Relaxed surfaces of Sc3O10Ag2Li3In2 (P-3m1)

Miller indices refer to the conventional cell with roughly a = 3.2 Å, c = 27.3 Å. A slab's termination, or an adsorbate's site, needn't be the most stable one. Unless it was free, the lattice is the bulk crystal's, which may come from another functional.

A (0001) slab (4 Ag, 4 In, 6 Li, 20 O and 6 Sc atoms), relaxed in r2SCAN:
40
Lattice="3.1695 0 0 0 5.4898 0 0 0 42.1809" pbc="T T F"
Li 0 5.462 7.895
O 1.585 0.894 8.675
O 0 3.854 8.86
In 0 1.958 9.807
In 1.585 4.666 10.097
O 1.585 2.776 11.13
O 0 0.203 11.155
Li 1.585 1.085 12.369
Li 0 3.536 12.512
O 0 1.873 13.768
O 1.585 4.555 13.758
Sc 0 0.01 14.816
Sc 1.585 2.759 14.912
O 1.585 0.911 15.883
O 0 3.69 15.911
Ag 1.585 0.913 17.965
Ag 0 3.674 17.984
O 1.585 0.917 20.046
O 0 3.657 20.057
Sc 0 0.002 21.086
Sc 1.585 2.743 21.095
O 0 1.828 22.134
O 1.585 4.577 22.124
Ag 0 1.832 24.216
Ag 1.585 4.56 24.197
O 0 1.834 26.298
O 1.585 4.544 26.269
Sc 0 5.475 27.269
Sc 1.585 2.735 27.365
O 1.585 0.872 28.413
O 0 3.679 28.423
Li 1.585 4.699 29.668
Li 0 1.66 29.811
O 1.585 2.542 31.026
O 0 5.458 31.05
In 0 3.569 32.084
In 1.585 0.787 32.374
O 1.585 4.38 33.32
O 0 1.851 33.506
Li 1.585 2.773 34.285

A (0001) slab (2 Ag, 2 In, 3 Li, 10 O and 3 Sc atoms), relaxed in r2SCAN with the first 12 atoms held:
20
Lattice="3.1695 0 0 -1.5848 2.7449 0 0 0 40.103" pbc="T T F"
O 0 0 12.203
In 1.585 0.915 13.401
O 0 1.83 14.597
Li 0 0 15.896
O 1.585 0.915 17.195
In 0 1.83 18.391
O 0 0 19.588
Li 1.585 0.915 20.887
O 0 1.83 22.206
Sc 0 0 23.309
O 1.585 0.915 24.342
Ag 1.585 0.915 26.42
O 0 1.83 7.573
Sc 0 0 8.435
O 1.585 0.915 9.656
Li 0 1.83 10.854
O 1.585 0.915 28.5
Sc 0 0 29.536
O 0 1.83 30.58
Ag 0 1.83 32.741
